Relaxed point defects in TiSi8N12 (Pm)

Each is one defect in a periodic cell, named by the atoms that it adds and removes. Nearby atoms may have rearranged, and its site needn't be the most stable one. Unless it was free, the lattice is the bulk crystal's, which may come from another functional.

N in place of one Si atom (N97Si63Ti8, charge -4, atomic moments summing to 0.7 μB), loosely relaxed in r2SCAN:
168
Lattice="-3.771 -5.8624 6.6595 -3.771 5.8624 6.6595 -19.2955 0 -6.7611" pbc="T T T"
N -19.243 -1.532 -3.384
Si -15.432 -1.359 -2.81
Si -15.455 1.527 -2.797
N -18.931 2.112 -2.754
Ti -20.389 0.006 -2.683
N -21.694 -1.333 -2.265
N -16.234 0.078 -2.325
N -21.702 1.493 -2.3
N -18.796 -1.217 -2.202
N -8.599 0.042 -2.163
N -11.374 0.074 -2.127
Ti -20.551 2.933 -2.064
N -13.824 -1.38 -1.968
N -13.836 1.539 -1.962
Ti -20.529 -2.849 -1.903
Si -5.389 0.024 -1.535
Si -13.023 0.079 -1.506
Ti -17.749 -2.855 -1.176
Ti -17.81 2.984 -1.249
Si -9.995 0.052 -1.112
Ti -17.841 0.047 -1.03
N -19.783 2.969 -0.267
N -9.938 -1.416 -0.162
N -9.932 1.516 -0.157
N -17.356 -4.31 -0.071
N -17.327 1.62 -0.085
N -19.924 -2.861 -0.038
N -17.267 -1.36 -0.011
N -19.948 0.119 0.014
N -5.243 0.019 0.191
N -12.813 -2.856 0.254
N -12.811 0.072 0.256
N -12.811 3.002 0.257
Si -20.203 -4.378 0.919
Si -20.2 -1.377 0.906
Si -20.075 4.324 0.872
Si -20.36 1.629 0.984
Si -5.159 -1.454 1.15
Si -5.198 1.493 1.138
Si -12.787 -1.392 1.206
Si -12.78 1.536 1.207
N -21.753 -4.462 1.43
Si -2.121 -1.485 1.528
Si -2.201 1.456 1.515
Si -17.31 -4.313 1.616
Si -9.785 -1.424 1.569
Si -9.78 1.512 1.572
Si -17.346 1.58 1.614
N -21.312 3.436 1.552
Si -17.266 4.504 1.562
N -21.803 -1.664 1.676
Si -17.313 -1.373 1.669
N -21.891 1.129 1.805
N -8.951 -2.889 2.018
N -8.964 0.04 2.021
N -1.514 0.018 2.03
N -8.956 2.977 2.026
N -16.465 -5.769 2.118
N -3.84 1.528 2.148
N -16.484 3.033 2.117
N -18.865 4.497 2.138
N -18.925 -4.344 2.156
N -11.37 -4.345 2.242
Si -22.516 -3.243 2.185
N -16.507 -2.852 2.179
N -3.792 -1.526 2.156
N -18.939 -1.394 2.173
N -11.381 -1.417 2.242
N -6.58 -1.434 2.176
N -16.525 0.115 2.179
N -11.376 1.519 2.244
N -6.602 1.495 2.175
N -18.96 1.606 2.158
N -11.37 4.452 2.244
N -14.101 -4.311 2.319
N -14.128 -1.382 2.308
Si -22.606 -0.308 2.341
N -14.113 1.543 2.313
N -14.101 4.475 2.318
Si -22.562 2.696 2.42
Si -7.348 -2.899 2.717
Si -7.363 0.027 2.715
Si -7.357 2.964 2.727
Si -14.921 -5.78 2.81
Si -14.936 -2.853 2.817
Si -14.947 0.089 2.81
Si -14.935 3.013 2.803
Si -19.188 -1.387 3.875
Si -3.969 -1.436 3.886
Si -3.987 1.494 3.883
Si -19.182 1.57 3.862
Si -11.583 -4.356 3.965
Si -11.585 -1.424 3.966
N -22.761 -0.805 4.039
Si -11.583 1.507 3.968
Si -11.582 4.438 3.968
N -22.725 2.002 4.174
N -19.945 -2.847 4.312
N -19.931 0.096 4.316
N -7.577 -2.909 4.434
N -4.831 -2.897 4.371
N -7.581 0.014 4.433
N -4.835 0.022 4.358
N -7.576 2.95 4.444
N -19.929 3.032 4.35
N -4.837 2.952 4.381
N -15.145 -2.862 4.54
N -12.371 -2.888 4.496
N -25.524 -1.387 4.474
N -12.371 0.042 4.496
N -15.144 0.068 4.536
N -25.516 1.573 4.501
N -15.147 3.002 4.528
N -12.371 2.973 4.496
N -9.994 -4.371 4.664
N -17.592 -1.388 4.704
N -9.995 -1.435 4.661
N -17.589 1.548 4.699
N -9.995 1.491 4.668
N -9.994 4.422 4.67
Ti -24.363 0.056 4.753
Si -9.163 -2.903 5.115
Si -9.161 0.025 5.125
Si -9.161 2.954 5.127
Si -16.794 -2.862 5.155
Si -16.787 0.08 5.157
Si -16.792 3.017 5.152
Ti -21.547 0.094 5.4
Si -6.16 -2.922 5.465
Si -6.162 0.002 5.458
Si -13.764 0.05 5.548
Si -6.16 2.94 5.482
Si -13.768 2.982 5.544
Si -13.764 -2.88 5.551
N -6.155 -4.381 6.415
N -6.145 -1.462 6.416
N -6.151 1.453 6.409
N -6.135 4.403 6.425
N -13.703 -1.414 6.502
N -21.129 -1.339 6.522
N -13.706 1.516 6.498
N -23.737 0 6.599
N -9.027 -2.905 6.839
N -9.004 2.944 6.85
N -9 0.018 6.852
N -16.581 0.073 6.916
Si -8.931 -1.45 7.807
Si -8.911 1.482 7.814
Si -16.544 -1.394 7.866
Si -16.546 1.541 7.865
Si -5.915 -1.503 8.171
Si -13.545 -1.417 8.233
Si -5.886 1.424 8.156
Si -13.545 1.51 8.229
N -5.029 2.858 8.547
N -5.057 -2.956 8.61
N -5.065 -0.062 8.622
N -12.714 0.046 8.68
N -7.546 -1.473 8.821
N -10.339 -1.437 8.85
N -7.521 1.442 8.825
N -10.33 1.497 8.848
Si -11.113 0.033 9.387
Si -7.767 -1.438 10.563
Si -7.749 1.498 10.567
N -8.619 0.031 11.021
N -11.348 0.018 11.103
Si -9.933 0.01 12.141

Ti in place of one N atom (N95Si64Ti9, charge +1, atomic moments summing to 1.7 μB), loosely relaxed in r2SCAN:
168
Lattice="-3.771 -5.8624 6.6595 -3.771 5.8624 6.6595 -19.2955 0 -6.7611" pbc="T T T"
Si -18.957 0.075 -4.257
Si -15.364 -1.455 -2.716
Si -15.329 1.443 -2.716
N -19.298 0.333 -2.566
N -19.06 -2.768 -2.511
N -16.194 0.004 -2.287
N -21.778 -1.495 -2.207
N -11.338 -0.017 -2.182
N -8.571 -0.016 -2.218
Ti -20.616 2.614 -2.191
N -13.783 -1.465 -1.979
N -13.757 1.444 -1.978
Ti -20.756 -2.944 -1.678
Si -5.372 -0.015 -1.567
Ti -20.947 0.118 -1.634
Si -12.934 -0.013 -1.51
Ti -17.671 -2.927 -1.18
Ti -17.826 0.022 -1.233
Si -9.949 -0.017 -1.157
Ti -17.585 2.945 -1.2
Ti -22.467 2.72 -0.454
N -9.91 -1.481 -0.207
N -9.912 1.449 -0.209
N -17.532 -4.417 -0.081
N -17.541 -1.438 -0.097
N -17.569 1.431 -0.09
N -17.548 4.41 -0.072
N -20.373 2.963 0.087
N -20.236 -2.912 0.181
N -12.773 -2.939 0.223
N -20.206 0.024 0.166
N -12.767 -0.012 0.225
N -5.169 -0.016 0.168
N -12.771 2.92 0.222
Si -20.274 -4.385 1.107
Si -5.147 -1.486 1.102
Si -20.257 -1.431 1.102
Si -5.139 1.447 1.121
Si -20.263 1.507 1.063
Si -20.294 4.413 1.088
Si -12.734 -1.475 1.178
Si -12.735 1.456 1.174
Si -2.145 -1.473 1.438
Si -9.748 -1.483 1.523
Si -9.752 1.446 1.519
Si -2.136 1.444 1.455
Si -17.329 -4.405 1.623
Si -17.32 -1.463 1.608
Si -17.337 1.46 1.616
Si -17.345 4.397 1.629
N -21.855 -1.391 1.829
N -1.268 -0.017 1.816
N -21.919 1.548 1.786
N -21.849 -4.366 1.876
N -21.891 4.45 1.901
N -8.915 -2.949 1.976
N -8.913 -0.017 1.981
N -8.921 2.915 1.965
N -16.503 -2.933 2.068
N -3.736 -1.494 2.12
N -16.506 0.002 2.079
N -16.512 2.927 2.069
N -18.95 -4.406 2.22
N -14.116 -4.406 2.233
N -11.338 -4.412 2.208
N -18.936 -1.458 2.214
N -14.116 -1.471 2.235
N -11.337 -1.482 2.21
N -6.517 -1.485 2.175
N -11.34 1.449 2.207
N -6.519 1.448 2.178
N -18.964 1.498 2.206
N -14.116 1.462 2.232
N -3.726 1.452 2.151
N -18.977 4.395 2.212
N -14.119 4.389 2.23
N -11.343 4.381 2.205
Si -22.575 -2.869 2.374
Si -22.684 0.048 2.379
Si -22.686 2.997 2.472
Si -7.333 -2.95 2.68
Si -7.329 -0.019 2.683
Si -7.342 2.909 2.659
Si -14.906 -2.939 2.753
Si -14.905 -0.003 2.754
Si -14.912 2.925 2.751
Si -14.909 5.854 2.757
Si -4.021 -1.52 3.829
Si -11.549 -4.413 3.929
Si -19.061 -1.461 3.934
Si -11.546 -1.483 3.932
Si -11.551 1.446 3.928
Si -3.873 1.393 3.892
Si -19.095 1.47 3.934
Si -11.554 4.38 3.926
N -22.617 -2.72 4.075
N -22.829 0.146 4.08
N -4.819 -2.98 4.339
N -19.8 -2.929 4.41
N -12.34 -2.947 4.444
N -7.55 -2.945 4.406
N -19.865 -0.004 4.373
N -12.338 -0.018 4.444
N -7.532 -0.023 4.416
N -4.783 -0.041 4.362
N -19.889 2.926 4.389
N -12.342 2.913 4.442
N -7.562 2.902 4.385
N -15.109 -2.948 4.472
N -15.102 0 4.473
N -25.503 1.377 4.472
N -15.117 2.931 4.473
N -4.76 2.86 4.461
N -25.597 -1.682 4.635
N -9.963 1.441 4.648
N -9.967 4.381 4.647
N -9.965 -4.412 4.653
N -17.502 -1.465 4.677
N -9.961 -1.483 4.654
N -17.527 1.462 4.675
Ti -24.491 -0.134 4.952
Si -16.705 -2.945 5.147
Si -9.139 -2.948 5.097
Si -16.694 0 5.148
Si -9.132 -0.022 5.096
Si -16.716 2.931 5.147
Si -9.154 2.911 5.085
Si -6.165 -2.96 5.428
Ti -21.446 -0.003 5.428
Si -6.143 -0.04 5.439
Si -6.217 2.894 5.428
Si -13.721 -2.948 5.5
Si -13.717 -0.014 5.501
Si -13.725 2.918 5.501
N -6.096 -4.41 6.389
N -13.686 -1.48 6.447
N -6.076 -1.507 6.409
N -6.072 1.439 6.392
N -6.113 4.363 6.369
N -13.684 1.452 6.45
N -8.933 -2.949 6.834
N -24.019 0.018 6.809
N -8.928 -0.022 6.833
N -8.938 2.908 6.817
N -16.539 -0.007 6.883
Si -16.509 -1.475 7.831
Si -8.904 -1.485 7.779
Si -8.916 1.448 7.773
Si -16.506 1.457 7.835
Si -5.9 -1.489 8.141
Si -5.915 1.443 8.13
Si -13.526 -1.481 8.175
Si -13.52 1.449 8.179
N -5.002 2.925 8.483
N -12.686 -0.02 8.631
N -5.047 -0.017 8.556
N -5.037 -2.96 8.699
N -10.281 -1.49 8.847
N -7.496 -1.495 8.827
N -20.284 -0.007 8.753
N -10.295 1.445 8.829
N -7.504 1.449 8.801
Si -11.105 -0.019 9.338
Si -7.784 -1.507 10.533
Si -7.772 1.421 10.517
N -8.584 -0.042 11.011
N -11.323 -0.015 11.063
Si -9.94 -0.019 12.089

Ti in place of one N atom (N95Si64Ti9, charge +3, atomic moments summing to 1.6 μB), loosely relaxed in r2SCAN:
168
Lattice="-3.771 -5.8624 6.6595 -3.771 5.8624 6.6595 -19.2955 0 -6.7611" pbc="T T T"
Si -19.002 0.075 -4.237
Si -15.352 -1.449 -2.702
Si -15.322 1.445 -2.704
N -19.049 -2.733 -2.465
N -19.415 0.356 -2.536
N -21.734 -1.556 -2.259
N -16.219 0.006 -2.295
N -11.335 -0.012 -2.194
N -8.565 -0.019 -2.23
N -13.779 -1.457 -1.987
N -13.76 1.448 -1.979
Ti -20.581 2.654 -2.027
Ti -20.729 -2.99 -1.639
Ti -21.066 0.046 -1.649
Si -5.365 -0.021 -1.582
Si -12.92 -0.007 -1.509
Ti -17.629 -2.909 -1.158
Ti -17.841 0.026 -1.248
Si -9.941 -0.017 -1.167
Ti -17.559 2.953 -1.183
N -9.906 -1.482 -0.22
N -9.907 1.449 -0.221
Ti -22.661 3.199 -0.217
N -17.554 -4.399 -0.067
N -17.573 -1.401 -0.093
N -17.612 1.438 -0.099
N -17.588 4.408 -0.067
N -20.476 2.95 0.084
N -20.286 -2.919 0.219
N -12.77 -2.935 0.213
N -20.343 0.022 0.152
N -12.762 -0.008 0.218
N -5.141 -0.024 0.161
N -12.767 2.925 0.214
Si -20.289 -4.391 1.147
Si -5.156 -1.494 1.086
Si -20.288 -1.438 1.129
Si -5.141 1.44 1.107
Si -20.312 1.488 1.103
Si -20.294 4.425 1.11
Si -12.725 -1.472 1.169
Si -12.726 1.46 1.166
Si -2.15 -1.482 1.441
Si -2.138 1.442 1.437
Si -9.744 -1.485 1.507
Si -9.748 1.444 1.504
Si -17.328 -4.395 1.642
Si -17.322 -1.45 1.619
Si -17.34 1.465 1.619
Si -17.342 4.403 1.642
N -1.286 -0.024 1.823
N -21.864 -4.384 1.934
N -21.867 -1.409 1.891
N -21.92 1.541 1.864
N -21.936 4.425 1.866
N -8.904 -2.95 1.962
N -8.904 -0.018 1.967
N -8.91 2.913 1.953
N -16.509 -2.921 2.062
N -3.731 -1.504 2.11
N -16.511 0.014 2.07
N -16.517 2.93 2.053
N -18.958 -4.406 2.232
N -14.118 -4.401 2.215
N -11.331 -4.412 2.198
N -14.116 -1.465 2.217
N -11.329 -1.483 2.201
N -6.497 -1.489 2.183
N -18.952 -1.44 2.209
N -11.331 1.449 2.198
N -6.494 1.442 2.19
N -3.715 1.448 2.154
N -18.986 1.495 2.192
N -14.116 1.467 2.214
N -18.989 4.389 2.217
N -14.12 4.394 2.212
N -11.334 4.381 2.196
Si -22.614 -2.887 2.379
Si -22.695 0.035 2.415
Si -22.687 2.973 2.534
Si -7.34 2.905 2.644
Si -7.332 -2.958 2.667
Si -14.895 -2.932 2.744
Si -14.894 0.003 2.745
Si -7.33 -0.025 2.667
Si -14.9 2.929 2.741
Si -4.021 -1.543 3.808
Si -11.545 -4.416 3.918
Si -19.052 -1.45 3.936
Si -11.541 -1.486 3.922
Si -11.545 1.443 3.918
Si -3.894 1.406 3.871
Si -19.082 1.474 3.938
Si -11.549 4.378 3.916
N -22.687 -2.743 4.098
N -22.83 0.134 4.118
N -4.796 -2.988 4.348
N -7.538 -2.957 4.397
N -19.816 -2.92 4.397
N -12.333 -2.95 4.433
N -19.866 0.004 4.375
N -12.33 -0.02 4.433
N -7.509 -0.033 4.403
N -4.706 -0.045 4.419
N -19.882 2.93 4.387
N -12.334 2.91 4.432
N -7.547 2.9 4.376
N -15.106 -2.946 4.46
N -15.098 0.001 4.46
N -25.492 1.37 4.468
N -15.113 2.935 4.459
N -4.708 2.854 4.509
N -9.954 -4.42 4.643
N -25.573 -1.696 4.616
N -9.948 -1.489 4.644
N -9.948 1.435 4.636
N -9.956 4.376 4.64
N -17.501 -1.462 4.667
N -17.52 1.467 4.659
Ti -24.489 -0.12 4.967
Si -9.136 -2.957 5.081
Si -16.692 -2.94 5.146
Si -16.681 0.003 5.144
Si -9.123 -0.028 5.08
Si -16.701 2.936 5.143
Si -9.15 2.905 5.07
Si -6.166 -2.971 5.418
Si -6.144 -0.055 5.441
Ti -21.42 0.017 5.448
Si -6.222 2.861 5.422
Si -13.713 -2.948 5.49
Si -13.709 -0.014 5.491
Si -13.717 2.917 5.49
N -6.077 -4.424 6.38
N -13.681 -1.481 6.436
N -6.059 -1.52 6.401
N -6.09 1.417 6.389
N -13.68 1.451 6.437
N -6.008 4.338 6.363
N -8.915 -2.959 6.825
N -24.053 0.02 6.832
N -8.91 -0.027 6.822
N -8.913 2.904 6.806
N -16.536 -0.003 6.872
Si -16.5 -1.471 7.822
Si -8.908 -1.492 7.758
Si -8.91 1.441 7.759
Si -16.498 1.46 7.825
Si -5.892 -1.498 8.124
Si -5.909 1.422 8.112
Si -13.521 -1.482 8.161
Si -13.515 1.447 8.164
N -4.959 2.914 8.44
N -12.675 -0.022 8.621
N -5.039 -0.029 8.561
N -5.041 -2.969 8.685
N -20.287 -0.002 8.746
N -7.485 -1.507 8.805
N -10.274 1.44 8.833
N -7.487 1.447 8.795
N -10.259 -1.497 8.851
Si -11.1 -0.025 9.325
Si -18.667 -0.004 9.41
Si -7.778 -1.513 10.489
Si -7.766 1.414 10.501
N -8.551 -0.056 11.012
N -11.303 -0.032 11.06
Si -9.924 -0.028 12.073

Ti in place of one N atom (N95Si64Ti9, charge -1, atomic moments summing to 1.6 μB), loosely relaxed in r2SCAN:
168
Lattice="-3.771 -5.8624 6.6595 -3.771 5.8624 6.6595 -19.2955 0 -6.7611" pbc="T T T"
Si -18.927 0.068 -4.272
Si -15.368 -1.464 -2.703
Si -15.347 1.438 -2.703
N -19.178 0.272 -2.583
N -19.059 -2.789 -2.534
N -16.171 -0.009 -2.259
N -21.793 -1.476 -2.247
N -11.341 -0.022 -2.173
N -8.574 -0.017 -2.209
Ti -20.655 2.535 -2.187
N -13.777 -1.477 -1.961
N -13.757 1.437 -1.967
Ti -20.758 -2.895 -1.684
Ti -20.867 0.124 -1.661
Si -5.37 -0.013 -1.567
Si -12.944 -0.021 -1.504
Ti -17.701 -2.946 -1.175
Ti -17.818 0.009 -1.197
Si -9.956 -0.019 -1.151
Ti -17.673 2.922 -1.211
Ti -22.402 2.907 -0.452
N -9.913 -1.483 -0.2
N -9.917 1.446 -0.203
N -17.527 -4.438 -0.076
N -17.522 -1.477 -0.074
N -17.537 1.426 -0.059
N -17.533 4.392 -0.063
N -20.287 2.959 0.119
N -20.198 -2.909 0.177
N -12.774 -2.947 0.237
N -20.131 0.029 0.178
N -12.771 -0.019 0.237
N -5.182 -0.009 0.162
N -12.776 2.912 0.234
Si -20.267 -4.383 1.097
Si -5.145 -1.481 1.093
Si -20.246 -1.422 1.09
Si -20.247 1.504 1.059
Si -5.125 1.451 1.133
Si -20.26 4.404 1.08
Si -12.741 -1.483 1.188
Si -12.744 1.448 1.184
Si -2.137 -1.467 1.427
Si -9.751 -1.484 1.531
Si -9.755 1.445 1.526
Si -2.13 1.45 1.462
Si -17.34 -4.419 1.622
Si -17.333 -1.479 1.622
Si -17.341 1.45 1.629
Si -17.345 4.381 1.627
N -21.85 -4.356 1.847
N -21.854 -1.388 1.789
N -1.248 -0.017 1.796
N -21.891 1.536 1.806
N -21.882 4.434 1.852
N -8.923 -2.95 1.982
N -8.923 -0.018 1.984
N -8.93 2.914 1.97
N -16.506 -2.95 2.088
N -3.739 -1.487 2.096
N -16.508 -0.015 2.106
N -3.724 1.456 2.148
N -16.509 2.917 2.098
N -18.951 -4.41 2.233
N -14.116 -4.415 2.248
N -11.344 -4.415 2.216
N -18.939 -1.473 2.238
N -11.342 -1.485 2.218
N -6.531 -1.484 2.153
N -11.346 1.446 2.214
N -18.953 1.488 2.235
N -14.116 1.451 2.25
N -6.535 1.45 2.157
N -18.961 4.394 2.234
N -14.116 4.38 2.247
N -11.347 4.378 2.214
N -14.116 -1.482 2.25
Si -22.583 -2.856 2.369
Si -22.673 0.048 2.367
Si -22.671 2.981 2.453
Si -7.329 -2.949 2.678
Si -7.325 -0.016 2.679
Si -7.34 2.91 2.659
Si -14.918 -2.949 2.762
Si -14.917 -0.015 2.766
Si -14.92 2.916 2.764
Si -14.919 5.845 2.764
Si -4.023 -1.485 3.813
Si -11.551 -4.414 3.937
Si -11.548 -1.484 3.94
Si -11.553 1.445 3.935
Si -3.795 1.424 3.935
Si -19.11 1.458 3.948
Si -11.555 4.379 3.935
N -22.625 -2.668 4.047
Si -19.093 -1.481 3.953
N -22.833 0.135 4.065
N -4.838 -2.957 4.307
N -4.803 -0.011 4.327
N -19.82 -2.946 4.44
N -7.557 -2.945 4.399
N -19.872 -0.015 4.396
N -7.544 -0.024 4.402
N -19.89 2.918 4.411
N -7.573 2.911 4.378
N -4.788 2.889 4.416
N -15.114 -2.952 4.484
N -12.344 -2.949 4.453
N -15.107 -0.009 4.487
N -12.343 -0.019 4.452
N -25.517 1.419 4.487
N -15.117 2.921 4.487
N -12.345 2.912 4.451
N -9.968 -4.411 4.646
N -25.602 -1.605 4.586
N -9.968 1.442 4.643
N -9.971 4.383 4.645
N -17.513 -1.476 4.693
N -9.964 -1.483 4.65
N -17.532 1.452 4.698
Ti -24.509 -0.117 4.949
Si -9.137 -2.948 5.098
Si -9.131 -0.019 5.092
Si -9.151 2.912 5.083
Si -16.718 -2.953 5.153
Si -16.709 -0.012 5.156
Si -16.723 2.921 5.156
Si -6.158 -2.947 5.42
Ti -21.482 -0.034 5.428
Si -6.136 -0.022 5.417
Si -6.201 2.901 5.406
Si -13.728 -2.95 5.507
Si -13.724 -0.016 5.509
Si -13.729 2.914 5.509
N -6.1 -4.4 6.379
N -6.088 -1.492 6.389
N -6.13 1.446 6.372
N -6.12 4.375 6.353
N -13.689 -1.483 6.455
N -13.685 1.449 6.458
N -8.947 -2.949 6.828
N -23.98 0.014 6.815
N -8.947 -0.019 6.824
N -8.955 2.911 6.81
N -16.543 -0.016 6.895
Si -16.516 -1.483 7.842
Si -8.904 -1.484 7.772
Si -16.513 1.448 7.845
Si -8.906 1.45 7.769
Si -5.898 -1.481 8.128
Si -5.906 1.45 8.102
Si -13.529 -1.482 8.185
Si -13.523 1.448 8.189
N -5.041 -0.007 8.524
N -4.993 2.928 8.45
N -12.695 -0.02 8.637
N -5.039 -2.949 8.656
N -10.297 -1.487 8.826
N -7.505 -1.482 8.8
N -20.282 -0.017 8.764
N -10.305 1.447 8.811
N -7.5 1.458 8.789
Si -11.102 -0.017 9.336
Si -7.782 -1.49 10.518
Si -7.762 1.446 10.514
N -8.604 -0.016 10.976
N -11.329 -0.011 11.057
Si -9.932 -0.006 12.078

Ti in place of one N atom (N95Si64Ti9, charge +2, atomic moments summing to 2.5 μB), loosely relaxed in r2SCAN:
168
Lattice="-3.771 -5.8624 6.6595 -3.771 5.8624 6.6595 -19.2955 0 -6.7611" pbc="T T T"
Si -18.965 0.045 -4.248
Si -15.34 -1.465 -2.708
Si -15.31 1.446 -2.707
N -19.076 -2.801 -2.476
N -19.258 0.214 -2.55
N -16.164 -0.002 -2.287
N -21.758 -1.483 -2.236
N -11.332 -0.017 -2.19
N -8.566 -0.02 -2.225
N -13.767 -1.469 -1.984
N -13.747 1.446 -1.977
Ti -20.684 2.693 -2.043
Ti -20.768 -2.939 -1.644
Si -5.37 -0.02 -1.581
Ti -20.89 0.073 -1.647
Si -12.919 -0.014 -1.509
Ti -17.652 -2.929 -1.167
Ti -17.763 0.012 -1.231
Si -9.942 -0.019 -1.164
Ti -17.59 2.938 -1.198
N -9.907 -1.484 -0.217
N -9.907 1.447 -0.218
Ti -22.729 3.411 -0.224
N -17.54 -4.413 -0.069
N -17.549 -1.436 -0.086
N -17.581 1.438 -0.089
N -17.582 4.397 -0.068
N -20.482 2.949 0.097
N -20.269 -2.92 0.214
N -12.768 -2.942 0.217
N -20.297 0.014 0.18
N -12.761 -0.014 0.221
N -5.151 -0.022 0.156
N -12.764 2.919 0.219
Si -20.285 -4.39 1.144
Si -5.156 -1.49 1.087
Si -20.284 -1.445 1.138
Si -5.142 1.443 1.105
Si -20.321 1.495 1.102
Si -20.286 4.402 1.101
Si -12.728 -1.478 1.171
Si -12.728 1.454 1.169
Si -2.137 1.45 1.44
Si -9.747 -1.486 1.511
Si -2.152 -1.472 1.451
Si -9.751 1.444 1.508
Si -17.324 -4.404 1.637
Si -17.32 -1.463 1.623
Si -17.341 1.46 1.621
Si -17.338 4.392 1.635
N -1.276 -0.015 1.834
N -21.864 -4.391 1.916
N -21.862 -1.43 1.9
N -21.899 1.501 1.91
N -21.928 4.407 1.859
N -8.911 -2.951 1.964
N -8.912 -0.019 1.968
N -8.917 2.913 1.957
N -16.503 -2.933 2.072
N -3.736 -1.496 2.109
N -16.508 0.004 2.078
N -3.721 1.448 2.138
N -16.512 2.923 2.065
N -18.949 -4.407 2.23
N -14.114 -4.408 2.223
N -11.333 -4.415 2.201
N -18.943 -1.453 2.218
N -14.114 -1.472 2.224
N -11.333 -1.485 2.203
N -6.511 -1.486 2.169
N -11.334 1.447 2.201
N -6.51 1.445 2.172
N -18.98 1.493 2.195
N -14.114 1.459 2.221
N -18.979 4.379 2.216
N -14.116 4.386 2.22
N -11.336 4.38 2.2
Si -22.617 -2.903 2.407
Si -22.689 0.014 2.425
Si -22.68 2.943 2.52
Si -7.341 2.907 2.644
Si -7.333 -2.954 2.665
Si -14.896 -2.939 2.749
Si -14.898 -0.004 2.749
Si -7.333 -0.021 2.665
Si -14.902 2.922 2.746
Si -14.897 5.851 2.752
Si -4.021 -1.506 3.82
Si -11.547 -4.417 3.921
Si -19.057 -1.462 3.941
Si -11.544 -1.486 3.923
Si -11.548 1.444 3.92
Si -3.87 1.41 3.87
Si -19.09 1.465 3.933
Si -11.551 4.377 3.919
N -22.705 -2.811 4.112
N -22.84 0.081 4.125
N -4.809 -2.964 4.332
N -12.334 -2.951 4.436
N -7.544 -2.955 4.393
N -19.817 -2.931 4.401
N -19.865 -0.006 4.379
N -12.333 -0.02 4.436
N -7.527 -0.029 4.396
N -4.754 -0.02 4.379
N -19.886 2.924 4.388
N -12.336 2.91 4.435
N -7.55 2.908 4.376
N -15.102 -2.947 4.466
N -15.099 -0.004 4.466
N -25.51 1.409 4.469
N -15.11 2.925 4.465
N -4.73 2.868 4.458
N -9.958 -4.419 4.641
N -25.628 -1.592 4.636
N -9.955 -1.487 4.642
N -9.955 1.44 4.634
N -9.961 4.376 4.638
N -17.501 -1.47 4.675
N -17.523 1.46 4.665
Ti -24.499 -0.08 4.983
Si -9.138 -2.954 5.079
Si -16.69 -2.944 5.149
Si -16.686 -0.003 5.146
Si -9.131 -0.025 5.077
Si -16.701 2.925 5.145
Si -9.149 2.908 5.07
Si -6.165 -2.958 5.414
Ti -21.429 -0.003 5.448
Si -6.15 -0.041 5.424
Si -6.206 2.869 5.409
Si -13.712 -2.95 5.494
Si -13.711 -0.016 5.494
Si -13.717 2.914 5.494
N -6.076 -4.413 6.376
N -13.68 -1.482 6.44
N -6.069 -1.507 6.39
N -13.679 1.449 6.441
N -6.103 1.426 6.378
N -5.991 4.352 6.36
N -8.927 -2.955 6.819
N -24.042 0.015 6.847
N -8.924 -0.023 6.816
N -8.921 2.909 6.804
N -16.535 -0.009 6.877
Si -16.501 -1.476 7.826
Si -8.911 -1.488 7.751
Si -8.91 1.445 7.755
Si -16.499 1.455 7.829
Si -5.893 -1.487 8.117
Si -5.903 1.431 8.101
Si -13.522 -1.482 8.166
Si -13.517 1.447 8.169
N -4.961 2.924 8.436
N -12.679 -0.021 8.624
N -5.036 -0.021 8.55
N -5.048 -2.958 8.679
N -20.281 -0.011 8.748
N -10.268 -1.494 8.841
N -7.492 -1.493 8.791
N -10.282 1.443 8.823
N -7.488 1.455 8.784
Si -11.1 -0.022 9.325
Si -7.799 -1.489 10.477
Si -7.774 1.439 10.491
N -8.583 -0.026 10.981
N -11.313 -0.029 11.059
Si -9.928 -0.013 12.068
